Relaxed structures: R-3m RbHoS2(10-14) on P4mm BaTiO3(210)

1 cell of RbHoS2(10-14) on 1 of BaTiO3(210), with [1-210] along [001]; the film is strained by +0.4% and −0.2% in the plane and +0.2% along its normal. The learned potential PET-MAD placed the film on the substrate, for up to three pairs of terminations. DFT then relaxed up to 6 Å on each side of the interface, with the rest of the substrate held and the rest of the film rigid, and the same atoms of each slab alone.

The interface (11 Ba, 7 Ho, 33 O, 7 Rb, 14 S and 11 Ti atoms), relaxed in r2SCAN+rVV10:
83
Lattice="4.0379 0 0 0 8.891 0 0 0 53.76" pbc="T T F"
O 1.963 1.147 7.322
Ba 4.011 5.435 7.454
O 3.969 2.899 8.11
O 1.975 7.042 8.176
Ti 2.055 2.573 8.299
Ba 0.012 0.02 8.754
O 1.955 4.552 8.909
Ti 2.047 6.312 9.886
O 3.962 6.265 9.917
O 1.974 1.81 9.961
O 1.954 8.04 10.803
Ba 0.009 3.605 10.856
Ti 2.115 0.859 11.722
O 3.939 0.886 11.684
O 1.971 5.321 11.723
O 1.974 2.667 12.593
Ba 0.013 7.113 12.593
O 1.974 0 13.482
Ti 2.087 4.446 13.482
O 3.953 4.446 13.482
Ba 0.013 1.778 14.371
O 1.974 6.224 14.371
O 1.974 3.556 15.26
Ti 2.087 8.002 15.26
O 3.953 8.002 15.26
O 1.974 0.889 16.149
Ba 0.013 5.335 16.149
Ti 2.087 2.667 17.038
O 3.953 2.667 17.038
O 1.974 7.113 17.038
Ba 0.013 0 17.927
O 1.974 4.446 17.927
O 1.974 1.778 18.816
Ti 2.087 6.224 18.816
O 3.953 6.224 18.816
Ba 0.013 3.556 19.705
O 1.974 8.002 19.705
Ti 2.087 0.889 20.595
O 3.953 0.889 20.595
O 1.974 5.335 20.595
O 1.964 2.712 21.524
Ba 0.01 7.168 21.514
O 1.964 0.065 22.293
Ti 2.093 4.502 22.311
O 3.939 4.427 22.442
Ba 4.032 1.712 23.233
O 1.957 6.169 23.239
O 3.954 7.982 24.091
Ti 2.077 7.922 24.272
O 1.983 3.541 24.406
O 1.979 0.912 25.034
Ba 4.033 5.357 25.125
O 1.978 7.083 25.787
Ti 2.003 2.457 25.858
O 3.997 2.642 26.2
Rb 4.005 7.779 27.648
S 1.987 4.711 27.791
S 1.986 1.249 28.445
Ho 4.007 3.062 28.409
S 4.004 3.088 31.082
Rb 1.986 5.739 31.056
Ho 1.986 1.213 31.221
S 4.004 8.277 31.385
S 1.986 1.287 33.92
Rb 4.004 3.845 34.163
Ho 4.004 8.293 34.16
S 1.984 6.405 34.405
S 4.005 8.367 36.901
Rb 1.985 2.034 37.143
Ho 1.985 6.481 37.14
S 4.003 4.594 37.386
S 1.986 6.555 39.881
Rb 4.004 0.222 40.124
Ho 4.004 4.67 40.121
S 1.984 2.782 40.366
S 4.005 4.71 42.914
Ho 1.984 2.872 43.136
Rb 1.987 7.246 43.141
S 4.002 0.967 43.251
Ho 4.003 0.871 45.889
S 1.986 2.78 45.897
S 1.985 8.04 46.324
Rb 4.008 5.382 46.374

The strained slab of R-3m RbHoS2(10-14) alone (7 Ho, 7 Rb and 14 S atoms), relaxed in r2SCAN+rVV10:
28
Lattice="4.0379 0 0 0 8.891 0 0 0 32" pbc="T T F"
Rb 4.005 7.535 6.787
S 1.983 4.853 6.855
S 1.983 1.254 7.281
Ho 4.001 3.142 7.297
S 4 3.051 9.904
Ho 1.982 1.16 10.026
Rb 1.981 5.676 10.03
S 4 8.229 10.246
S 1.981 1.263 12.776
Rb 3.999 3.821 13.019
Ho 3.999 8.268 13.016
S 1.979 6.381 13.261
S 4 8.342 15.757
Rb 1.98 2.009 15.999
Ho 1.98 6.457 15.996
S 3.998 4.569 16.242
S 1.981 6.53 18.737
Rb 3.999 0.198 18.98
Ho 3.999 4.645 18.977
S 1.979 2.758 19.222
S 3.999 4.685 21.77
Ho 1.979 2.848 21.992
Rb 1.982 7.222 21.997
S 3.997 0.942 22.107
Ho 3.997 0.846 24.745
S 1.981 2.755 24.753
Rb 4.003 5.358 25.23
S 1.98 8.015 25.18

The interface (11 Ba, 7 Ho, 33 O, 7 Rb, 14 S and 11 Ti atoms), relaxed in r2SCAN+rVV10:
83
Lattice="4.0379 0 0 0 8.891 0 0 0 53.76" pbc="T T F"
O 3.878 2.6 7.06
Ti 2.057 2.871 7.492
O 1.995 7.292 7.503
Ba 4.03 8.812 8.141
O 1.975 4.438 8.239
O 1.952 1.781 8.893
Ti 2.083 6.333 8.948
O 3.945 6.262 9.174
Ba 0.004 3.646 10.081
O 1.95 8.058 10.051
O 3.93 0.906 10.844
Ti 2.094 0.82 10.982
O 1.968 5.273 10.995
O 1.96 2.625 11.767
Ba 0.011 7.054 11.763
O 1.974 0 12.695
Ti 2.087 4.446 12.695
O 3.953 4.446 12.695
Ba 0.013 1.778 13.584
O 1.974 6.224 13.584
O 1.974 3.556 14.473
Ti 2.087 8.002 14.473
O 3.953 8.002 14.473
O 1.974 0.889 15.362
Ba 0.013 5.335 15.362
Ti 2.087 2.667 16.251
O 3.953 2.667 16.251
O 1.974 7.113 16.251
Ba 0.013 0 17.14
O 1.974 4.446 17.14
O 1.974 1.778 18.029
Ti 2.087 6.224 18.029
O 3.953 6.224 18.029
Ba 0.013 3.556 18.919
O 1.974 8.002 18.919
Ti 2.087 0.889 19.808
O 3.953 0.889 19.808
O 1.974 5.335 19.808
O 1.972 2.689 20.706
Ba 0.012 7.129 20.717
O 1.972 0.042 21.565
Ti 2.121 4.477 21.559
O 3.933 4.452 21.597
Ba 0.014 1.729 22.41
O 1.955 6.21 22.48
O 1.96 3.588 23.376
Ti 2.055 7.862 23.403
O 3.955 7.984 23.373
O 1.938 0.819 24.423
Ba 0.01 5.314 24.777
Ti 2.091 2.663 24.921
O 3.943 2.501 25.029
O 1.975 7.176 25.099
Ba 4.004 8.817 25.901
O 1.929 3.957 26.207
S 3.973 6.001 28.145
Ho 1.949 4.132 28.329
S 3.969 2.147 28.634
Rb 1.959 8.446 28.839
S 1.951 4.115 31.186
Ho 3.97 2.308 31.434
Rb 3.971 6.661 31.494
S 1.951 0.431 31.743
S 3.971 2.37 34.201
Ho 1.951 0.485 34.441
Rb 1.951 4.928 34.444
S 3.969 7.488 34.686
S 1.952 0.558 37.182
Rb 3.97 3.117 37.425
Ho 3.97 7.564 37.421
S 1.95 5.677 37.667
S 3.971 7.638 40.162
Rb 1.951 1.305 40.405
Ho 1.951 5.752 40.402
S 3.969 3.865 40.647
S 1.952 5.793 43.195
Ho 3.97 3.955 43.417
Rb 3.972 8.329 43.423
S 1.949 2.05 43.532
Ho 1.95 1.953 46.17
S 3.971 3.862 46.178
S 3.97 0.232 46.605
Rb 1.956 6.465 46.655
